Relaxed structures from a DFT study of a Ga dangling bond (backed by two As and one O) near the interface of Al2O3 on Ga-terminated GaAs(001)

They can include metastable forms and reference structures, such as a clean host or a free molecule. Learned potentials proposed many of the starting structures, and made any amorphous part.

A reaction's end (Al56As48Ga56H2O95, charge +1, net moment 1 μB), relaxed in r2SCAN:
257
Lattice="11.3358 0 0 0 11.3358 0 -0.0466 0.1965 31.2178" pbc="T T T"
Ga 11.191 10.944 0.039
O 1.702 4.041 0.246
Ga 8.624 8.661 0.151
Ga 2.598 8.752 0.215
Ga 8.16 2.753 0.254
Ga 5.813 5.536 0.29
Ga 5.265 0.476 0.485
H 0.85 1.062 0.746
Ga 2.954 3.001 0.986
As 9.793 4.318 1.373
As 1.261 7.131 1.469
As 7.053 7.273 1.493
As 4.108 10.033 1.664
As 9.825 10.002 1.8
As 6.949 1.482 1.868
As 4.421 4.525 1.968
As 1.451 1.538 2.124
Ga 8.447 5.754 2.927
Ga 5.606 8.615 3.016
Ga 11.147 3.085 3.057
Ga 2.7 5.864 3.063
Ga 11.327 8.504 3.07
Ga 8.411 0.09 3.221
Ga 5.698 2.982 3.336
Ga 2.829 11.262 3.305
As 9.835 1.584 4.52
As 1.329 4.391 4.486
As 9.839 7.131 4.454
As 4.162 7.247 4.481
As 6.988 9.971 4.54
As 4.187 1.516 4.601
As 7.13 4.444 4.578
As 1.311 9.923 4.594
Ga 11.253 0.115 5.927
Ga 5.589 5.814 5.912
Ga 11.263 5.779 5.944
Ga 8.438 8.55 5.925
Ga 5.613 0.093 5.997
Ga 2.729 2.95 5.957
Ga 8.463 2.968 5.999
Ga 2.782 8.587 6.003
As 4.186 4.373 7.325
As 9.847 10.009 7.321
As 1.333 1.508 7.363
As 7.031 1.536 7.372
As 9.877 4.363 7.392
As 1.346 7.176 7.378
As 7.005 7.181 7.368
As 4.185 10.02 7.393
Ga 2.759 0.096 8.801
Ga 8.452 0.092 8.761
Ga 5.586 2.949 8.776
Ga 11.261 2.921 8.799
Ga 2.782 5.77 8.777
Ga 8.423 5.757 8.793
Ga 5.606 8.606 8.803
Ga 11.27 8.62 8.785
As 4.189 1.514 10.186
As 9.849 1.488 10.207
As 1.364 4.343 10.155
As 7.007 4.342 10.214
As 4.174 7.2 10.206
As 9.835 7.198 10.178
As 1.352 10.015 10.231
As 7.043 10.03 10.174
Ga 11.29 5.776 11.547
Ga 5.631 0.094 11.594
Ga 2.746 2.923 11.577
Ga 8.398 2.871 11.629
Ga 5.601 5.797 11.622
Ga 8.429 8.614 11.615
Ga 11.278 0.104 11.659
Ga 2.769 8.597 11.683
As 9.89 4.321 12.913
As 4.142 4.352 12.95
As 1.371 1.542 13.048
As 1.321 7.132 13.045
As 6.98 7.26 13.041
As 4.252 10.041 13.037
As 9.869 9.982 13.05
As 6.987 1.463 13.096
Ga 8.482 5.764 14.235
Ga 2.878 0.167 14.429
Ga 5.482 2.951 14.398
Ga 11.268 2.991 14.435
Ga 2.768 5.704 14.443
Ga 11.301 8.593 14.496
Ga 8.426 11.319 14.495
Ga 5.54 8.613 14.596
As 6.988 4.444 15.565
As 9.865 1.495 15.792
As 9.831 7.044 15.812
As 1.578 9.972 15.768
As 1.353 4.316 15.948
As 3.998 7.188 15.89
As 4.116 1.646 15.979
As 7.082 9.955 16.082
Ga 8.214 2.895 16.878
Ga 0.217 0.194 16.962
Ga 5.618 5.815 17.035
Ga 5.807 0.396 17.216
Ga 0.158 5.979 17.312
Ga 8.207 8.018 17.335
Ga 2.377 2.718 17.59
Ga 2.645 8.575 17.672
O 6.985 1.78 17.875
O 6.666 7.154 17.94
O 0.9 7.681 17.889
H 5.032 4.747 18.03
O 1.285 1.237 18.176
O 8.699 3.696 18.444
O 11.16 10.411 18.417
O 4.313 8.39 18.639
O 4.783 11.225 18.683
Al 11.103 8.704 18.799
O 11.25 5.086 18.914
O 9.427 8.005 18.85
O 2.825 3.88 18.985
O 2.312 9.977 19.205
Al 7.542 2.431 19.488
Al 5.822 7.617 19.528
Al 1.115 11.291 19.542
Al 10.026 3.874 19.663
Al 4.011 9.747 19.778
Al 5.21 0.783 20.1
O 6.386 3.775 20.071
Al 4.388 4.038 20.065
Al 1.385 4.748 20.106
O 4.928 6.06 20.21
O 6.922 0.75 20.309
O 9.13 2.307 20.302
O 0.338 3.167 20.333
O 1.884 6.597 20.263
O 7.346 6.909 20.39
O 6.071 9.302 20.436
Al 8.886 7.684 20.571
O -0.02 8.596 20.578
O 4.354 2.226 20.685
Al 7.234 5.198 20.791
O 10.899 11.28 20.766
O 9.048 4.911 20.851
O 1.859 0.88 20.989
Al 3.468 6.693 21.019
O 8.738 9.363 21.109
O 3.82 8.446 21.159
Al 7.335 10.498 21.193
O 4.282 11.01 21.18
Al 9.74 1.126 21.344
O 3.084 4.651 21.254
Al 0.581 7.072 21.394
O 0.32 5.289 21.647
Al 10.406 9.8 21.582
Al 0.9 2.206 21.651
Al 3.388 1.181 21.815
O 9.893 7.132 22.044
O 8.573 0.241 22.222
Al 5.02 9.278 22.229
Al 9.999 5.258 22.381
O 6.762 5.203 22.512
O 10.774 1.843 22.613
O 2.168 2.736 22.803
O 6.473 10.328 22.837
O 3.55 6.54 22.896
Al 2.979 4.477 23.009
O 1.058 7.682 23.006
O 6.036 7.87 23.021
O 6.682 2.102 23.249
O 9.028 3.852 23.308
Al 5.394 6.182 23.301
O 10.748 9.682 23.321
O 3.987 0.848 23.458
Al 7.237 3.79 23.488
O 4.628 4.355 23.599
O 3.73 9.401 23.601
Al 7.66 0.348 23.746
Al 10.655 7.616 23.811
Al 2.661 7.909 23.767
Al 9.847 2.452 23.994
O 10.641 5.821 24.021
Al 7.135 8.864 24.067
O 1.493 0.687 24.27
Al 5.339 1.623 24.26
O 2.033 4.432 24.546
Al 0.381 10.669 24.457
Al 3.082 10.889 24.452
Al 1.543 2.563 24.595
O 8.242 10.192 24.567
O 8.774 7.807 24.674
O 8.761 1.397 24.84
O 11.164 3.075 24.959
O 1.758 9.693 25.014
O 6.813 4.196 25.14
O 5.298 6.271 25.06
O 6.419 0.5 25.209
Al 4.999 4.446 25.383
Al 10.877 4.796 25.389
O 4.683 2.642 25.514
O 2.335 7.175 25.45
Al 9.48 9.38 25.489
O 11.018 8.159 25.568
O 6.112 8.95 25.61
O 10.611 10.776 25.816
O 3.982 11.384 25.944
Al 2.251 5.455 25.995
Al 1.34 8.45 26.206
O 9.398 5.118 26.329
Al 5.857 7.324 26.317
Al 7.785 1.158 26.409
O 2.031 2.291 26.366
Al 5.646 10.517 26.356
Al 8.971 7.091 26.481
Al 3.708 1.725 26.597
O 3.756 4.857 26.645
Al 7.602 4.565 26.682
O 0.635 5.227 26.732
O 7.345 6.496 26.799
O 7.928 2.784 27.049
O 8.879 8.91 27.092
Al 10.532 11.082 27.537
O 4.615 7.216 27.565
O 6.666 11.5 27.618
O 2.099 8.999 27.736
O 9.067 0.673 27.803
Al 0.869 2.296 27.755
O 6.07 4.522 27.797
O 4.842 9.829 27.847
O 0.685 0.554 28.044
O 10.686 3.156 27.986
O 9.951 6.909 27.986
Al 10.418 5.169 28.084
O 4.348 1.681 28.22
Al 4.532 5.522 28.248
Al 9.026 2.663 28.429
Al 3.765 8.523 28.372
O 11.005 9.702 28.512
Al 9.66 8.535 28.745
O 8.664 4.51 28.774
Al 4.857 11.32 28.75
Al 1.455 10.335 28.868
O 1.854 2.821 29.117
O 3.112 5.314 29.183
Al 7.702 11.46 29.208
Al 6.984 4.877 29.274
O 3.031 11.276 29.289
Al 3.134 1.708 29.532
O 0.13 5.354 29.568
O 5.744 6.082 29.706
O 8.436 9.851 29.726
Al 1.73 4.554 29.79
O 8.346 1.834 29.896
O 3.542 8.432 30.053
O 6.018 11.468 30.085
O 9.786 7.728 30.464
O 1.175 10.045 30.647
O 6.894 4.221 30.905
O 3.904 1.96 31.077
Ga 10.863 6.256 31.117

A reaction's end (Al56As48Ga56H2O95, charge +1, net moment 1 μB), relaxed in r2SCAN:
257
Lattice="11.3358 0 0 0 11.3358 0 -0.0466 0.1965 31.2178" pbc="T T T"
Ga 8.648 8.688 0.142
Ga 0.048 11.146 0.149
Ga 8.142 2.726 0.248
Ga 2.602 8.779 0.202
O 1.664 4.051 0.274
Ga 5.791 5.508 0.296
Ga 5.274 0.466 0.481
Ga 2.875 2.948 0.982
As 9.764 4.349 1.346
As 1.263 7.159 1.469
As 7.055 7.265 1.473
As 1.516 1.104 1.716
As 4.147 10.01 1.674
As 9.866 10.047 1.738
As 6.95 1.47 1.877
As 4.376 4.468 1.956
H 0.363 1.652 2.562
Ga 8.427 5.783 2.926
Ga 2.711 5.885 3.03
Ga 11.299 8.537 3.047
Ga 5.639 8.6 3.011
Ga 8.433 0.058 3.186
Ga 10.979 3.308 3.188
Ga 5.699 2.978 3.335
Ga 2.877 11.253 3.317
As 9.848 7.137 4.45
As 9.824 1.576 4.526
As 1.373 4.398 4.483
As 4.17 7.248 4.472
As 7.006 9.969 4.54
As 4.206 1.51 4.609
As 7.125 4.45 4.572
As 1.318 9.928 4.581
Ga 11.278 0.114 5.93
Ga 5.588 5.817 5.91
Ga 11.264 5.785 5.942
Ga 8.446 8.547 5.925
Ga 5.627 0.084 5.997
Ga 2.746 2.924 5.97
Ga 8.45 2.981 6.009
Ga 2.784 8.59 5.993
As 4.19 4.373 7.325
As 9.855 10.012 7.316
As 1.337 1.506 7.375
As 7.037 1.529 7.377
As 9.884 4.364 7.391
As 1.356 7.175 7.374
As 7.009 7.18 7.367
As 4.192 10.015 7.39
Ga 2.769 0.088 8.805
Ga 8.464 0.091 8.764
Ga 5.591 2.948 8.777
Ga 11.263 2.923 8.806
Ga 2.786 5.768 8.779
Ga 8.426 5.758 8.793
Ga 5.61 8.603 8.804
Ga 11.275 8.62 8.781
As 4.193 1.513 10.186
As 9.854 1.487 10.211
As 1.368 4.344 10.157
As 7.012 4.341 10.214
As 4.178 7.199 10.208
As 9.839 7.199 10.175
As 1.357 10.011 10.232
As 7.048 10.03 10.173
Ga 11.293 5.778 11.548
Ga 5.636 0.093 11.595
Ga 2.749 2.922 11.578
Ga 8.401 2.871 11.632
Ga 5.605 5.796 11.623
Ga 8.433 8.614 11.615
Ga 11.284 0.102 11.662
Ga 2.773 8.595 11.686
As 9.893 4.322 12.913
As 4.145 4.35 12.95
As 1.323 7.132 13.047
As 6.983 7.26 13.04
As 4.254 10.041 13.037
As 1.375 1.541 13.05
As 6.989 1.462 13.098
As 9.872 9.982 13.051
Ga 8.484 5.764 14.236
Ga 2.881 0.166 14.432
Ga 5.484 2.95 14.4
Ga 11.27 2.991 14.437
Ga 2.771 5.702 14.444
Ga 11.302 8.592 14.499
Ga 8.427 11.318 14.498
Ga 5.541 8.611 14.597
As 6.99 4.445 15.564
As 9.866 1.496 15.793
As 9.829 7.045 15.814
As 1.578 9.972 15.77
As 1.354 4.316 15.95
As 3.998 7.19 15.889
As 4.116 1.646 15.981
As 7.081 9.954 16.082
Ga 8.213 2.895 16.88
Ga 0.216 0.194 16.964
Ga 5.616 5.815 17.033
Ga 5.806 0.395 17.218
Ga 0.156 5.979 17.315
Ga 8.204 8.017 17.337
Ga 2.375 2.717 17.594
Ga 2.64 8.578 17.678
O 6.985 1.78 17.873
O 6.661 7.154 17.94
O 0.896 7.682 17.89
H 5.03 4.747 18.024
O 1.283 1.236 18.178
O 8.695 3.697 18.444
O 11.158 10.41 18.416
O 4.306 8.39 18.637
O 4.778 11.227 18.683
Al 11.098 8.703 18.802
O 11.246 5.085 18.916
O 9.422 8.004 18.852
O 2.822 3.88 18.987
O 2.308 9.979 19.208
Al 7.536 2.43 19.489
Al 5.816 7.615 19.529
Al 1.11 11.29 19.546
Al 10.021 3.873 19.666
Al 4.009 9.747 19.78
Al 5.203 0.784 20.102
O 6.38 3.774 20.071
Al 4.381 4.038 20.071
Al 1.379 4.748 20.111
O 4.918 6.058 20.21
O 6.916 0.75 20.308
O 9.125 2.306 20.301
O 0.333 3.166 20.335
O 1.876 6.596 20.266
O 7.338 6.907 20.391
O 6.065 9.301 20.43
Al 8.879 7.683 20.573
O -0.025 8.596 20.58
O 4.346 2.226 20.688
Al 7.228 5.196 20.794
O 10.892 11.279 20.766
O 9.042 4.91 20.853
O 1.851 0.88 20.994
Al 3.46 6.692 21.022
O 8.731 9.361 21.109
O 3.817 8.444 21.158
Al 7.327 10.496 21.192
O 4.276 11.01 21.181
Al 9.732 1.125 21.345
O 3.075 4.649 21.257
Al 0.572 7.071 21.398
O 0.313 5.287 21.65
Al 10.399 9.799 21.583
Al 0.893 2.207 21.655
Al 3.382 1.179 21.817
O 9.887 7.13 22.043
O 8.564 0.24 22.221
Al 5.011 9.276 22.234
Al 9.992 5.256 22.384
O 6.753 5.202 22.514
O 10.765 1.842 22.614
O 2.159 2.737 22.808
O 6.464 10.325 22.835
O 3.54 6.541 22.899
Al 2.968 4.476 23.013
O 1.049 7.68 23.009
O 6.027 7.867 23.022
O 6.671 2.101 23.248
O 9.019 3.851 23.309
Al 5.384 6.18 23.305
O 10.743 9.683 23.321
O 3.979 0.845 23.459
Al 7.228 3.788 23.49
O 4.618 4.356 23.602
O 3.718 9.4 23.602
Al 7.651 0.345 23.745
Al 10.647 7.614 23.815
Al 2.65 7.907 23.775
Al 9.839 2.452 23.996
O 10.633 5.819 24.024
Al 7.129 8.859 24.069
O 1.486 0.688 24.275
Al 5.33 1.622 24.261
Al 0.373 10.669 24.461
Al 3.073 10.887 24.457
Al 1.535 2.564 24.603
O 2.027 4.432 24.552
O 8.233 10.189 24.564
O 8.767 7.805 24.67
O 8.751 1.396 24.838
O 11.156 3.076 24.961
O 1.75 9.694 25.021
O 6.801 4.194 25.141
O 5.284 6.27 25.064
O 6.411 0.499 25.207
Al 4.986 4.445 25.387
Al 10.869 4.796 25.393
O 4.671 2.641 25.514
O 2.325 7.176 25.457
Al 9.472 9.38 25.489
O 11.01 8.161 25.569
O 6.103 8.946 25.609
O 10.597 10.781 25.812
O 3.976 11.382 25.946
Al 2.243 5.456 26.001
Al 1.33 8.452 26.217
O 9.388 5.115 26.331
Al 5.846 7.322 26.322
Al 7.78 1.158 26.409
O 2.024 2.294 26.375
Al 5.642 10.515 26.355
Al 8.96 7.09 26.483
Al 3.7 1.721 26.6
Al 7.593 4.564 26.682
O 3.746 4.856 26.655
O 0.626 5.23 26.736
O 7.335 6.492 26.796
O 7.926 2.785 27.048
O 8.863 8.904 27.085
Al 10.531 11.084 27.536
O 4.609 7.21 27.574
O 6.665 11.498 27.613
O 2.099 8.994 27.745
O 9.065 0.675 27.802
Al 0.866 2.294 27.768
O 6.066 4.518 27.803
O 4.841 9.825 27.846
O 0.685 0.552 28.04
O 10.684 3.159 27.992
O 9.939 6.908 27.987
Al 10.412 5.17 28.09
O 4.345 1.677 28.22
Al 4.526 5.515 28.26
Al 9.024 2.661 28.43
Al 3.763 8.523 28.378
O 11.007 9.687 28.477
Al 9.653 8.541 28.738
O 8.663 4.507 28.786
Al 4.854 11.315 28.751
Al 1.434 10.328 28.876
O 1.849 2.816 29.135
O 3.117 5.289 29.212
Al 7.703 11.45 29.2
Al 6.982 4.872 29.28
O 3.03 11.27 29.291
Al 3.134 1.7 29.534
O 0.131 5.361 29.572
O 5.738 6.071 29.716
O 8.424 9.835 29.703
Al 1.722 4.548 29.811
O 8.331 1.831 29.89
O 3.556 8.421 30.061
O 6.02 11.462 30.08
O 9.79 7.733 30.459
O 1.17 10.041 30.646
O 6.89 4.21 30.91
O 3.916 1.956 31.075
Ga 10.884 6.293 31.109

A reaction's end (Al56As48Ga56H2O95, charge +1, net moment 1 μB), relaxed in r2SCAN:
257
Lattice="11.3358 0 0 0 11.3358 0 -0.0466 0.1965 31.2178" pbc="T T T"
Ga 8.664 8.698 0.157
Ga 2.574 8.82 0.23
Ga 8.16 2.742 0.256
O 1.722 4.085 0.263
Ga 5.79 5.506 0.317
Ga 0.131 11.253 0.307
Ga 5.267 0.47 0.489
Ga 2.861 2.902 0.984
As 9.814 4.29 1.378
As 1.259 7.151 1.469
As 7.062 7.266 1.484
As 4.101 10.054 1.704
As 9.894 10.058 1.737
As 1.335 1.329 1.914
As 6.964 1.46 1.876
As 4.367 4.443 1.951
Ga 8.46 5.74 2.906
Ga 11.22 2.967 2.981
Ga 2.692 5.844 3.029
Ga 11.296 8.533 3.043
Ga 5.61 8.604 2.997
Ga 8.45 0.043 3.191
Ga 5.701 2.968 3.323
Ga 2.785 11.345 3.293
As 1.328 4.348 4.443
As 9.85 7.123 4.439
As 9.848 1.562 4.501
As 4.162 7.226 4.458
As 6.999 9.957 4.527
As 4.204 1.509 4.608
As 7.136 4.433 4.562
As 1.323 9.921 4.579
Ga 11.259 0.099 5.906
Ga 2.737 2.948 5.931
Ga 11.269 5.749 5.898
Ga 5.593 5.804 5.888
Ga 8.446 8.534 5.903
Ga 5.627 0.076 5.978
Ga 8.476 2.953 5.968
Ga 2.786 8.575 5.973
As 1.34 1.5 7.345
As 4.192 4.367 7.314
As 1.351 7.155 7.349
As 9.853 9.996 7.31
As 7.044 1.524 7.357
As 9.884 4.351 7.373
As 7.01 7.17 7.353
As 4.192 10.005 7.376
Ga 8.462 0.083 8.748
Ga 2.766 0.088 8.781
Ga 5.597 2.941 8.756
Ga 11.27 2.911 8.781
Ga 8.43 5.747 8.775
Ga 2.788 5.764 8.761
Ga 5.613 8.597 8.789
Ga 11.278 8.603 8.761
As 1.37 4.335 10.142
As 4.198 1.508 10.17
As 9.858 1.481 10.197
As 7.016 4.333 10.203
As 4.179 7.194 10.196
As 9.842 7.188 10.164
As 1.359 10.004 10.214
As 7.05 10.023 10.163
Ga 11.297 5.769 11.539
Ga 5.639 0.093 11.586
Ga 2.754 2.917 11.569
Ga 8.408 2.866 11.627
Ga 5.609 5.791 11.615
Ga 8.438 8.607 11.606
Ga 11.287 0.095 11.651
Ga 2.776 8.594 11.676
As 4.149 4.348 12.943
As 9.9 4.317 12.91
As 1.379 1.536 13.041
As 1.327 7.128 13.036
As 6.988 7.256 13.031
As 4.259 10.039 13.027
As 9.875 9.978 13.044
As 6.995 1.46 13.091
Ga 8.492 5.762 14.242
Ga 2.888 0.164 14.437
Ga 5.487 2.948 14.404
Ga 11.281 2.989 14.44
Ga 2.776 5.706 14.448
Ga 11.305 8.587 14.498
Ga 8.432 11.315 14.501
Ga 5.551 8.617 14.594
As 6.99 4.447 15.562
As 9.874 1.494 15.788
As 9.835 7.046 15.816
As 1.583 9.965 15.766
As 4.006 7.202 15.877
As 4.119 1.649 15.982
As 1.361 4.317 15.951
As 7.085 9.955 16.084
Ga 8.224 2.902 16.886
Ga 0.224 0.194 16.975
Ga 5.618 5.823 17.041
Ga 5.816 0.404 17.228
Ga 0.165 5.983 17.326
Ga 8.206 8.014 17.351
Ga 2.377 2.722 17.613
Ga 2.634 8.602 17.718
O 6.998 1.786 17.871
O 6.661 7.155 17.945
O 0.897 7.689 17.898
H 5.016 4.756 18.016
O 1.29 1.236 18.182
O 8.707 3.708 18.442
O 11.168 10.407 18.419
O 4.312 8.4 18.63
O 4.784 11.246 18.686
Al 11.094 8.703 18.816
O 11.254 5.09 18.919
O 9.421 8.001 18.859
O 2.83 3.889 18.993
O 2.323 9.983 19.212
Al 7.539 2.432 19.497
Al 5.812 7.617 19.542
Al 1.114 11.291 19.562
Al 10.028 3.877 19.673
Al 4.037 9.756 19.79
Al 5.201 0.8 20.114
O 6.385 3.781 20.068
Al 4.382 4.052 20.088
Al 1.381 4.759 20.131
O 4.906 6.055 20.206
O 6.915 0.764 20.307
O 9.133 2.307 20.294
O 0.342 3.171 20.338
O 1.876 6.61 20.278
O 7.333 6.907 20.396
O 6.07 9.315 20.412
Al 8.873 7.685 20.587
O -0.023 8.604 20.588
O 4.346 2.241 20.7
Al 7.236 5.195 20.805
O 10.893 11.282 20.764
O 9.047 4.913 20.854
O 1.854 0.886 20.997
Al 3.459 6.699 21.04
O 8.731 9.366 21.108
O 3.843 8.447 21.153
Al 7.327 10.504 21.195
O 4.277 11.022 21.182
Al 9.736 1.131 21.348
O 3.068 4.658 21.269
Al 0.569 7.078 21.413
Al 10.397 9.807 21.594
Al 0.897 2.213 21.665
O 0.309 5.292 21.651
Al 3.38 1.193 21.833
O 9.887 7.134 22.047
O 8.565 0.244 22.218
Al 5.015 9.276 22.258
Al 9.991 5.258 22.395
O 6.757 5.204 22.519
O 10.767 1.849 22.614
O 2.17 2.735 22.813
O 6.466 10.33 22.832
O 3.541 6.556 22.909
Al 2.974 4.483 23.03
O 1.048 7.683 23.021
O 6.037 7.871 23.026
O 6.672 2.106 23.256
O 9.02 3.851 23.308
Al 5.388 6.184 23.322
O 10.75 9.692 23.324
O 3.986 0.844 23.464
Al 7.229 3.791 23.504
O 4.625 4.372 23.61
O 3.72 9.402 23.606
Al 7.658 0.345 23.752
Al 10.646 7.617 23.833
Al 2.642 7.916 23.802
Al 9.842 2.455 24.002
O 10.635 5.821 24.027
Al 7.141 8.851 24.086
O 1.488 0.688 24.281
Al 5.336 1.615 24.275
Al 0.376 10.668 24.476
Al 3.076 10.891 24.466
Al 1.539 2.568 24.616
O 2.026 4.438 24.558
O 8.245 10.185 24.559
O 8.77 7.805 24.679
O 8.759 1.392 24.837
O 11.158 3.081 24.96
O 1.757 9.686 25.022
O 5.292 6.282 25.075
O 6.421 0.493 25.21
O 6.811 4.208 25.151
Al 4.999 4.451 25.401
Al 10.868 4.8 25.402
O 4.677 2.645 25.515
O 2.321 7.179 25.475
Al 9.475 9.383 25.508
O 11.013 8.168 25.575
O 6.11 8.952 25.617
O 10.602 10.778 25.827
O 3.984 11.39 25.946
Al 2.243 5.456 26.019
Al 1.329 8.459 26.239
O 9.387 5.125 26.332
Al 5.848 7.331 26.34
Al 7.79 1.151 26.419
O 2.029 2.304 26.378
Al 5.646 10.518 26.372
Al 8.958 7.092 26.502
Al 3.705 1.729 26.607
O 3.753 4.859 26.649
Al 7.598 4.566 26.705
O 0.624 5.23 26.741
O 7.334 6.499 26.814
O 7.925 2.782 27.041
O 8.866 8.906 27.098
O 4.608 7.226 27.584
Al 10.539 11.089 27.556
O 6.676 11.492 27.615
O 9.073 0.682 27.805
Al 0.865 2.298 27.777
O 6.054 4.522 27.802
O 2.088 9.01 27.761
O 4.832 9.83 27.852
O 0.703 0.553 28.022
O 10.677 3.159 27.992
O 9.945 6.912 27.996
Al 10.404 5.17 28.1
O 4.354 1.679 28.222
Al 4.513 5.53 28.262
Al 9.016 2.654 28.431
Al 3.748 8.531 28.395
O 11.007 9.696 28.508
O 8.638 4.51 28.76
Al 9.655 8.544 28.761
Al 4.837 11.312 28.769
Al 1.426 10.351 28.914
O 1.859 2.832 29.13
O 3.054 5.362 29.143
Al 7.694 11.453 29.216
Al 6.96 4.863 29.289
O 3.027 11.286 29.295
Al 3.14 1.714 29.537
O 0.108 5.345 29.582
O 5.7 6.047 29.728
O 8.424 9.839 29.713
Al 1.718 4.569 29.802
O 8.287 1.845 29.881
O 3.522 8.468 30.076
O 6.012 11.447 30.089
H 10.773 0.962 30.398
O 9.784 7.723 30.471
O 1.172 10.138 30.702
O 6.899 4.223 30.925
O 3.94 1.969 31.063
Ga 10.858 6.259 31.131
